Relaxed structures from a DFT study of interstitial C near the interface of SiO2 on the polar faces of 4H-SiC

They can include metastable forms and reference structures, such as a clean host or a free molecule. Learned potentials proposed many of the starting structures, and made any amorphous part.

A periodic cell (C183H16O126Si240, charge -1, net moment 1 μB), relaxed in HSE06:
565
Lattice="10.6704 11.089 0 -11.524 11.089 0 -0.8096 0.6209 25.9901" pbc="T T T"
C 4.09 4.604 0.45
C 3.635 15.72 0.516
C -7.928 7.623 0.637
C 3.18 7.616 0.603
C -6.574 12.712 0.643
C 0.981 5.292 0.692
C -4.939 6.858 0.714
C 6.159 6.855 0.701
C -2.814 9.025 0.717
C 8.275 9.029 0.713
C -3.549 12.126 0.743
C 7.54 12.132 0.747
C 4.513 12.718 0.661
C 0.547 16.387 0.735
C 1.895 2.377 0.77
C -1.078 3.051 0.8
C -1.911 6.061 0.798
C 0.19 8.285 0.802
C -5.783 9.809 0.79
C 5.308 9.812 0.795
C -8.774 10.559 0.77
C 2.326 10.559 0.759
C -0.664 11.194 0.783
C 10.429 11.202 0.781
C 1.467 13.465 0.774
C -1.499 14.134 0.802
C -4.475 14.968 0.777
C 6.609 14.976 0.795
C -2.335 17.152 0.815
C -0.242 19.378 0.815
Si 2.785 5.819 1.106
Si -7.881 13.978 1.226
Si 3.204 13.982 1.248
Si 2.328 16.939 1.183
Si -6.218 8.081 1.343
Si 4.873 8.076 1.337
Si 1.909 8.812 1.336
Si -4.053 10.318 1.287
Si 7.034 10.324 1.286
Si -5.779 16.202 1.283
Si 5.313 16.216 1.308
Si 0.617 3.584 1.393
Si -2.355 4.32 1.406
Si -0.221 6.572 1.419
Si -3.237 7.316 1.364
Si -1.102 9.49 1.402
Si -7.052 11.037 1.366
Si 4.035 11.036 1.378
Si 1.041 11.743 1.4
Si -10.059 11.752 1.394
Si -4.915 13.256 1.356
Si 6.173 13.262 1.367
Si 0.189 14.664 1.399
Si -2.777 15.401 1.399
Si -0.65 17.672 1.446
Si -3.67 18.405 1.355
Si 1.47 19.908 1.353
Si -1.542 20.589 1.388
Si -1.88 12.446 1.513
Si 9.21 12.456 1.511
C 2.804 5.793 2.985
C 2.323 16.933 3.132
C -3.217 7.319 3.241
C -6.222 8.068 3.222
C 4.878 8.062 3.223
C 1.923 8.796 3.206
C -4.058 10.306 3.202
C 7.033 10.311 3.201
C -7.055 11.026 3.243
C -4.918 13.23 3.239
C -7.885 13.969 3.152
C 3.196 13.986 3.173
C -5.778 16.184 3.183
C 5.3 16.199 3.205
C -3.648 18.406 3.237
C 1.476 19.895 3.239
C 0.63 3.612 3.272
C -2.357 4.358 3.277
C -0.228 6.555 3.257
C -1.09 9.515 3.282
C 4.033 11.03 3.256
C 1.044 11.746 3.273
C -10.052 11.757 3.27
C -1.914 12.473 3.345
C 9.179 12.479 3.343
C 6.169 13.238 3.25
C 0.198 14.699 3.272
C -2.777 15.441 3.268
C -0.648 17.663 3.297
C -1.526 20.612 3.267
Si 2.367 4.132 3.799
Si 4.443 6.316 3.795
Si 1.522 7.025 3.755
Si -4.507 8.566 3.841
Si 6.585 8.566 3.838
Si -6.203 14.466 3.837
Si 1.918 15.215 3.828
Si 4.021 17.429 3.829
Si 0.217 1.904 3.926
Si -0.636 4.861 3.896
Si -3.657 5.601 3.861
Si -1.493 7.8 3.919
Si -7.492 9.303 3.868
Si 3.59 9.288 3.869
Si 0.628 9.992 3.921
Si -2.365 10.745 3.912
Si 8.723 10.754 3.904
Si -5.347 11.511 3.865
Si 5.738 11.515 3.868
Si -8.329 12.26 3.855
Si 2.752 12.263 3.865
Si -0.208 12.983 3.93
Si -3.217 13.718 3.894
Si 7.874 13.728 3.897
Si 4.883 14.476 3.85
Si -1.073 15.934 3.897
Si -4.078 16.676 3.851
Si 1.069 18.163 3.856
Si -1.946 18.896 3.891
Si 0.189 21.118 3.885
C 1.869 6.61 5.444
C 2.402 4.01 5.725
C 4.555 6.298 5.716
C 0.936 7.635 5.689
C -4.57 8.583 5.74
C 6.574 8.568 5.737
C -6.19 14.451 5.742
C 1.918 15.225 5.739
C -4.043 16.679 5.743
C 4.018 17.432 5.733
C 0.199 1.913 5.798
C -0.65 4.901 5.779
C -3.674 5.602 5.754
C -1.684 7.867 5.789
C -7.511 9.297 5.762
C 3.558 9.297 5.771
C 0.555 10.206 5.801
C -2.401 10.782 5.788
C 8.714 10.764 5.783
C -5.362 11.505 5.757
C 5.732 11.508 5.76
C -8.33 12.218 5.758
C 2.751 12.281 5.769
C -0.245 13.052 5.803
C -3.225 13.73 5.774
C 7.868 13.732 5.777
C 4.884 14.473 5.75
C -1.075 15.962 5.774
C 1.06 18.17 5.751
C -1.947 18.91 5.772
C 0.182 21.126 5.778
Si 0.659 3.657 6.369
Si -2.368 4.379 6.372
Si 2.949 5.655 6.413
Si -0.393 6.686 6.409
Si -3.325 7.349 6.376
Si -6.245 8.069 6.374
Si 4.859 8.051 6.36
Si 1.8 8.988 6.446
Si -1.118 9.564 6.403
Si -4.098 10.282 6.397
Si 7.005 10.279 6.394
Si -7.06 11.006 6.39
Si 4.021 11.026 6.391
Si -10.045 11.764 6.4
Si 1.03 11.852 6.421
Si -1.949 12.501 6.388
Si 9.151 12.495 6.384
Si -4.929 13.219 6.376
Si 6.156 13.23 6.378
Si -7.878 13.914 6.384
Si 3.187 13.991 6.391
Si 0.211 14.753 6.385
Si -2.778 15.453 6.372
Si -5.733 16.175 6.355
Si 5.294 16.2 6.363
Si 2.33 16.94 6.385
Si -0.65 17.684 6.371
Si -3.666 18.421 6.358
Si 1.466 19.894 6.39
Si -1.524 20.631 6.398
C -5.785 16.194 8.244
C 5.292 16.206 8.249
C -0.643 17.683 8.248
C -3.666 18.427 8.235
C 0.649 3.636 8.25
C -2.372 4.365 8.253
C 2.778 5.828 8.29
C -0.237 6.589 8.273
C -3.262 7.337 8.255
C -6.224 8.067 8.272
C 4.882 8.065 8.259
C -9.198 8.804 8.282
C 1.903 8.835 8.32
C -1.096 9.548 8.292
C -4.09 10.283 8.292
C 7.008 10.285 8.287
C -7.063 11.018 8.289
C 4.03 11.031 8.292
C -10.047 11.765 8.291
C 1.05 11.791 8.314
C -1.948 12.489 8.262
C 9.148 12.488 8.257
C -4.939 13.214 8.262
C 6.151 13.221 8.261
C -7.899 13.963 8.288
C 3.184 13.985 8.292
C 0.218 14.735 8.266
C -2.788 15.45 8.253
C 2.327 16.939 8.285
C -1.519 20.633 8.283
Si -1.056 3.116 8.841
Si -1.954 6.121 8.84
Si -4.525 14.944 8.837
Si 6.561 14.952 8.835
Si -2.365 17.21 8.822
Si 1.049 5.354 8.89
Si -4.949 6.835 8.9
Si -7.918 7.573 8.919
Si 3.184 7.575 8.899
Si 0.19 8.313 8.904
Si -2.809 9.05 8.907
Si -5.793 9.784 8.925
Si 5.301 9.788 8.916
Si -8.768 10.528 8.914
Si 2.33 10.55 8.939
Si -11.764 11.275 8.904
Si -0.666 11.277 8.913
Si -3.648 12.008 8.917
Si 7.445 12.013 8.912
Si -6.636 12.735 8.943
Si 4.454 12.749 8.94
Si -9.611 13.496 8.917
Si 1.481 13.51 8.938
Si -1.481 14.202 8.852
Si -7.475 15.685 8.929
Si 3.603 15.705 8.921
Si 0.621 16.448 8.914
Si -5.364 17.921 8.881
Si -0.236 19.4 8.901
Si -3.234 20.141 8.899
C -1.046 3.1 10.704
C -1.948 6.127 10.685
C -1.47 14.187 10.713
C -4.539 14.937 10.687
C 6.552 14.942 10.686
C -2.365 17.215 10.671
C 1.05 5.35 10.809
C -4.942 6.834 10.794
C -7.911 7.574 10.825
C 3.188 7.572 10.812
C 0.188 8.304 10.797
C -2.807 9.05 10.803
C -5.791 9.786 10.83
C 5.304 9.789 10.823
C -8.772 10.529 10.803
C 2.326 10.542 10.822
C -11.768 11.281 10.796
C -0.67 11.282 10.806
C -3.646 12.014 10.829
C 7.449 12.017 10.824
C -9.616 13.504 10.825
C 1.479 13.512 10.842
C -7.481 15.695 10.83
C 3.607 15.705 10.828
C 0.621 16.441 10.824
C -5.362 17.922 10.78
C -0.238 19.391 10.791
C -3.233 20.139 10.794
C -6.642 12.739 10.871
C 4.451 12.747 10.871
Si -2.369 4.358 11.091
Si -2.792 15.448 11.091
Si -1.512 1.433 11.448
Si 0.603 3.63 11.446
Si -5.33 5.097 11.391
Si 2.762 5.848 11.443
Si -0.262 6.567 11.391
Si -3.224 7.305 11.392
Si -9.206 8.806 11.417
Si 1.893 8.807 11.414
Si -1.088 9.549 11.397
Si -4.08 10.283 11.441
Si 7.015 10.285 11.434
Si -10.055 11.771 11.403
Si 1.041 11.777 11.415
Si 6.176 13.259 11.449
Si -5.751 16.184 11.387
Si -0.689 17.658 11.395
Si -3.647 18.393 11.381
Si -1.516 20.639 11.39
Si -6.203 8.065 11.467
Si 4.895 8.063 11.455
Si -7.078 11 11.48
Si 4.02 11.006 11.484
Si -1.938 12.52 11.456
Si -4.918 13.255 11.451
Si -7.923 13.99 11.499
Si 3.172 13.998 11.505
Si 0.174 14.72 11.462
Si 2.333 16.939 11.455
C -2.361 4.338 12.814
C -2.786 15.432 12.814
C -5.282 5.084 13.271
C 2.782 5.862 13.349
C -0.288 6.534 13.294
C -3.201 7.272 13.286
C -9.224 8.801 13.291
C 1.875 8.8 13.291
C -1.085 9.562 13.267
C -4.081 10.283 13.33
C 7.016 10.284 13.323
C -10.051 11.771 13.261
C 1.045 11.774 13.272
C -5.707 16.174 13.266
C -0.716 17.626 13.295
C -3.627 18.362 13.277
C -1.512 20.652 13.259
C -1.517 1.456 13.426
C 0.562 3.63 13.402
C -6.183 8.059 13.409
C 4.915 8.058 13.399
C -7.081 10.983 13.404
C 4.018 10.985 13.407
C -1.945 12.546 13.434
C -4.905 13.271 13.382
C 6.192 13.27 13.382
C 0.133 14.721 13.415
C 2.354 16.952 13.36
C -7.944 14.013 13.46
C 3.154 14.016 13.467
Si -0.906 4.796 13.838
Si -3.461 5.438 13.79
Si -1.504 7.817 13.842
Si -1.334 15.888 13.844
Si -3.889 16.53 13.787
Si -1.933 18.908 13.838
Si -2.743 2.884 13.872
Si -6.545 6.301 13.921
Si 4.551 6.301 13.913
Si 1.418 7.074 13.887
Si 0.615 10.05 13.882
Si -10.485 10.051 13.878
Si -2.371 10.779 13.93
Si 8.725 10.779 13.923
Si -3.171 13.976 13.872
Si 0.989 18.166 13.892
Si 0.221 1.878 13.986
Si 2.243 4.201 14.031
Si -4.437 8.53 13.961
Si 6.659 8.53 13.951
Si -7.547 9.219 14.031
Si 3.552 9.218 14.029
Si -5.358 11.522 13.963
Si 5.741 11.522 13.964
Si -8.367 12.24 13.959
Si 2.731 12.241 13.964
Si -0.206 12.968 13.996
Si -6.178 14.507 13.956
Si 4.92 14.507 13.961
Si 1.816 15.29 14.043
C -2.378 4.409 15.13
C -2.809 15.503 15.13
H 1.262 7.142 15.335
H 0.828 18.236 15.34
O 4.787 6.164 15.544
O -1.56 7.944 15.473
O -10.435 10.217 15.523
O 0.668 10.216 15.528
O -1.99 19.036 15.469
O 0.423 1.661 15.648
O 1.989 4.489 15.648
O -6.308 6.164 15.55
O -4.108 8.564 15.592
O 6.987 8.564 15.583
O -7.78 8.943 15.649
O 3.325 8.94 15.648
O -2.365 10.514 15.561
O 8.73 10.515 15.554
O -5.464 11.536 15.58
O 5.638 11.535 15.581
O -8.578 12.119 15.589
O 2.522 12.12 15.594
O -6.017 14.721 15.587
O 5.084 14.721 15.592
O -0.003 12.749 15.657
O 1.562 15.577 15.66
Si -2.611 9.003 16.122
Si -3.042 20.093 16.117
H -2.393 4.45 16.215
Si -10.002 11.635 16.212
Si 1.099 11.634 16.217
H -2.827 15.544 16.215
Si -6.346 16.007 16.511
Si 4.754 16.006 16.517
H -0.709 1.767 17.076
Si 2.393 5.138 17.083
O 2.436 6.752 17.085
Si -8.027 8.248 17.107
Si 3.072 8.247 17.106
Si -5.307 11.838 17.143
Si 5.786 11.841 17.144
H -1.13 12.853 17.079
Si 1.969 16.228 17.093
O 2.01 17.842 17.087
O -4.078 12.865 17.326
O 7.016 12.865 17.329
O -7.652 15.665 17.398
O 3.448 15.665 17.404
O -5.263 16.367 17.648
O -4.833 5.279 17.653
O -2.347 8.942 17.689
O -6.64 12.546 17.743
O 4.453 12.555 17.74
O -2.781 20.032 17.685
O -6.568 8.188 17.785
O 4.527 8.188 17.792
O -9.881 11.49 17.813
O 1.22 11.492 17.818
O -1.085 1.55 17.938
O -5.031 10.406 17.858
O 6.056 10.409 17.864
O -1.509 12.64 17.941
O -9.02 9.097 18.062
O 2.079 9.098 18.059
O 1.497 4.586 18.311
O 1.078 15.684 18.328
Si -2.918 13.245 18.383
Si 8.177 13.245 18.384
O -2.389 3.778 18.511
O -2.816 14.867 18.51
Si -5.526 9.07 18.63
Si 5.567 9.071 18.638
O -2.156 6.478 18.712
O -2.587 17.567 18.707
Si -2.714 7.986 18.933
Si -9.624 10.32 18.933
Si 1.475 10.319 18.934
Si -3.143 19.075 18.93
O -4.324 8.071 19.037
O -4.752 19.164 19.041
Si -6.981 13.304 19.137
Si 4.117 13.308 19.138
Si -5.227 5.038 19.246
Si -5.658 16.126 19.242
O -8.543 13.691 19.258
O 2.557 13.697 19.272
O -6.055 14.574 19.408
O 5.046 14.575 19.412
Si -2.409 5.071 19.487
Si -2.839 16.161 19.485
Si 1.878 3.709 19.633
Si 1.454 14.804 19.65
H -6.275 5.937 19.72
O 0.067 10.011 19.65
H -6.705 17.025 19.715
O -0.361 21.106 19.654
O -3.345 12.545 19.778
O 7.752 12.545 19.779
O -6.245 9.558 19.975
O 4.854 9.556 19.988
O -3.885 5.227 20.131
O -4.316 16.315 20.127
O 0.523 3.007 20.171
O -8.592 10.66 20.155
O 2.507 10.66 20.156
O 0.097 14.102 20.183
O -2.056 8.594 20.26
O -6.576 12.254 20.286
O 4.527 12.253 20.279
O -2.478 19.68 20.256
O -1.318 4.846 20.648
O -1.749 15.939 20.648
Si -7.043 10.764 20.666
Si 4.055 10.768 20.67
Si -1.004 9.681 20.814
Si -1.434 20.771 20.814
O 2.436 4.653 20.852
O 2.01 15.744 20.876
Si -0.511 3.592 21.286
O -1.84 10.974 21.306
O 9.246 10.969 21.309
Si -2.844 12.246 21.278
Si 8.25 12.248 21.28
Si -0.944 14.688 21.291
O -1.547 2.452 21.73
O -1.981 13.546 21.732
O 1.055 6.682 21.754
O 0.634 17.781 21.766
O -0.234 8.999 22.062
O -0.666 20.091 22.067
Si 1.667 5.235 22.162
O -6.568 10.665 22.21
O 4.523 10.686 22.217
O -4.169 12.011 22.196
O 6.924 12.025 22.203
Si 1.233 16.33 22.18
O 0.428 4.204 22.474
O -0.012 15.303 22.484
Si 0.2 7.62 22.759
Si -0.226 18.717 22.768
Si -5.462 11.508 23.061
Si 5.628 11.53 23.068
O -1.127 6.784 23.208
O -1.543 17.872 23.224
O 2.566 5.476 23.481
O 2.111 16.576 23.514
O -6.292 12.63 23.836
O 4.803 12.661 23.841
O 1.164 7.908 24.03
O 0.727 19.009 24.047
O -2.275 4.446 24.108
O -2.679 15.541 24.127
O -7.36 14.768 24.191
O 3.699 14.788 24.246
O -1.34 2.029 24.337
O -6.023 5.995 24.324
O -7.159 8.186 24.288
O -4.419 8.244 24.305
O 3.949 8.188 24.26
O -8.716 10.117 24.349
O 2.382 10.118 24.327
O -4.916 10.639 24.292
O 6.172 10.653 24.295
O 0.006 11.249 24.346
O -1.757 13.113 24.338
O -6.424 17.085 24.293
O -4.838 19.34 24.297
O -2.376 10.371 24.359
O -11.093 11.255 24.352
O -8.887 12.672 24.377
O 2.21 12.672 24.375
O -2.807 21.468 24.359
Si -1.519 5.864 24.473
Si -1.926 16.959 24.495
Si -7.805 16.239 24.581
Si 3.256 16.26 24.623
Si -5.777 7.514 24.842
Si 5.325 7.514 24.824
Si -8.654 8.564 24.781
Si 2.453 8.564 24.759
Si -7.427 13.284 24.75
Si 3.66 13.291 24.768
Si -3.771 9.666 24.856
Si 7.319 9.677 24.851
Si -9.593 11.327 24.921
Si 1.507 11.322 24.913
Si -1.455 11.622 24.914
Si 9.637 11.631 24.912
Si -2.3 3.12 25.07
Si -2.714 14.202 25.073
O -0.112 5.642 25.278
O -0.518 16.758 25.312
O -2.565 6.74 25.352
O -4.063 13.221 25.357
O 7.022 13.229 25.361
O -2.966 17.845 25.372
H 0.994 3.007 25.666
H -0.652 8.877 25.698
H -6.617 10.44 25.688
H 4.465 10.447 25.693
H 0.576 14.094 25.671
H -5.245 15.569 25.674
H 5.829 15.585 25.691
H -1.074 19.955 25.711
